Relaxed crystal structures

ScSe2S (Cmcm), relaxed in r2SCAN+rVV10:
{"group": "Cmcm", "cell": {"a": 3.739, "b": 22.869, "c": 3.754}, "sites": [["Sc", "4c", 0, 0.178, 0.25], ["Se", "4c", 0, 0.5773, 0.25], ["Se", "4c", 0, 0.9225, 0.25], ["S", "4c", 0, 0.2928, 0.25]]}

YSe2S (Cmcm), relaxed in r2SCAN+rVV10:
{"group": "Cmcm", "cell": {"a": 3.833, "b": 23.758, "c": 3.844}, "sites": [["Y", "4c", 0, 0.1757, 0.25], ["Se", "4c", 0, 0.5742, 0.25], ["Se", "4c", 0, 0.9258, 0.25], ["S", "4c", 0, 0.2946, 0.25]]}

BiTe2S (Cmcm), relaxed in r2SCAN+rVV10:
{"group": "Cmcm", "cell": {"a": 4.183, "b": 24.751, "c": 4.32}, "sites": [["Bi", "4c", 0, 0.1834, 0.25], ["Te", "4c", 0, 0.5698, 0.25], ["Te", "4c", 0, 0.9231, 0.25], ["S", "4c", 0, 0.2923, 0.25]]}

Cu2SeS (P-4m2), relaxed in r2SCAN+rVV10:
{"group": "P-4m2", "cell": {"a": 3.724, "c": 5.301}, "sites": [["Cu", "2g", 0, 0.5, 0.2289], ["S", "1a", 0, 0, 0], ["Se", "1c", 0.5, 0.5, 0.5]]}

Ag2SeS (P-4m2), relaxed in r2SCAN+rVV10:
{"group": "P-4m2", "cell": {"a": 3.879, "c": 6.251}, "sites": [["Ag", "2g", 0, 0.5, 0.2346], ["S", "1a", 0, 0, 0], ["Se", "1c", 0.5, 0.5, 0.5]]}

Ag2SeS (R-3m), relaxed in r2SCAN+rVV10:
{"group": "R-3m", "cell": {"a": 3.765, "c": 18.562}, "sites": [["Ag", "6c", 0, 0, 0.254], ["S", "3a", 0, 0, 0], ["Se", "3b", 0, 0, 0.5]]}

Pb2AsS (R-3m), relaxed in r2SCAN+rVV10:
{"group": "R-3m", "cell": {"a": 4.186, "c": 20.482}, "sites": [["Pb", "6c", 0, 0, 0.2485], ["S", "3a", 0, 0, 0], ["As", "3b", 0, 0, 0.5]]}

Cu2SeS (R3m), relaxed in r2SCAN+rVV10:
{"group": "R3m", "cell": {"a": 3.788, "c": 34.984}, "sites": [["Cu", "3a", 0, 0, 0.3932], ["Cu", "3a", 0, 0, 0.7835], ["Cu", "3a", 0, 0, 0.5276], ["Cu", "3a", 0, 0, 0.2734], ["Se", "3a", 0, 0, 0.0337], ["Se", "3a", 0, 0, 0.9655], ["S", "3a", 0, 0, 0.458], ["S", "3a", 0, 0, 0.2107]]}

AcTe2S (Cmcm), relaxed in r2SCAN+rVV10:
{"group": "Cmcm", "cell": {"a": 4.328, "b": 25.936, "c": 4.316}, "sites": [["Ac", "4c", 0, 0.18, 0.25], ["Te", "4c", 0, 0.5724, 0.25], ["Te", "4c", 0, 0.9278, 0.25], ["S", "4c", 0, 0.2958, 0.25]]}

LuTe2S (Cmcm), relaxed in r2SCAN+rVV10:
{"group": "Cmcm", "cell": {"a": 4.108, "b": 23.927, "c": 4.236}, "sites": [["Lu", "4c", 0, 0.1834, 0.25], ["Te", "4c", 0, 0.5778, 0.25], ["Te", "4c", 0, 0.9226, 0.25], ["S", "4c", 0, 0.2928, 0.25]]}

AcSb2S (Cmcm), relaxed in r2SCAN+D4:
{"group": "Cmcm", "cell": {"a": 4.132, "b": 27.202, "c": 4.206}, "sites": [["Ac", "4c", 0, 0.1819, 0.25], ["Sb", "4c", 0, 0.5813, 0.25], ["Sb", "4c", 0, 0.947, 0.25], ["S", "4c", 0, 0.2935, 0.25]]}

LuSe2S (Cmcm), relaxed in r2SCAN+rVV10:
{"group": "Cmcm", "cell": {"a": 3.787, "b": 23.374, "c": 3.805}, "sites": [["Lu", "4c", 0, 0.1764, 0.25], ["Se", "4c", 0, 0.5753, 0.25], ["Se", "4c", 0, 0.9247, 0.25], ["S", "4c", 0, 0.2939, 0.25]]}
